Relaxed surfaces of Se3Zn4Cl2 (I-4m2)

Miller indices refer to the conventional cell with roughly a = 3.9 Å, c = 27.5 Å. A slab's termination, or an adsorbate's site, needn't be the most stable one. Unless it was free, the lattice is the bulk crystal's, which may come from another functional.

A (001) slab (2 Cl, 3 Se and 4 Zn atoms), relaxed in r2SCAN+rVV10:
9
Lattice="3.9257 0 0 0 3.9257 0 0 0 24.9849" pbc="T T F"
Cl 0 0 6.951
Zn 0 1.963 8.204
Se 1.963 1.963 9.623
Zn 1.963 0 11.056
Se 0 0 12.492
Zn 0 1.963 13.929
Se 1.963 1.963 15.362
Zn 1.963 0 16.781
Cl 0 0 18.033

A (001) slab (4 Cl, 6 Se and 8 Zn atoms), relaxed in r2SCAN+rVV10 with the first 10 atoms held:
18
Lattice="3.9257 0 0 0 3.9257 0 0 0 38.3612" pbc="T T F"
Se 0 0 12.492
Zn 0 1.963 13.929
Se 1.963 1.963 15.361
Zn 1.963 0 16.775
Cl 0 0 18.015
Cl 1.963 1.963 20.346
Zn 1.963 0 21.586
Se 0 0 23.001
Zn 0 1.963 24.432
Se 1.963 1.963 25.869
Cl 0 0 6.951
Zn 0 1.963 8.204
Se 1.963 1.963 9.623
Zn 1.963 0 11.056
Zn 1.963 0 27.305
Se 0 0 28.739
Zn 0 1.963 30.157
Cl 1.963 1.963 31.41
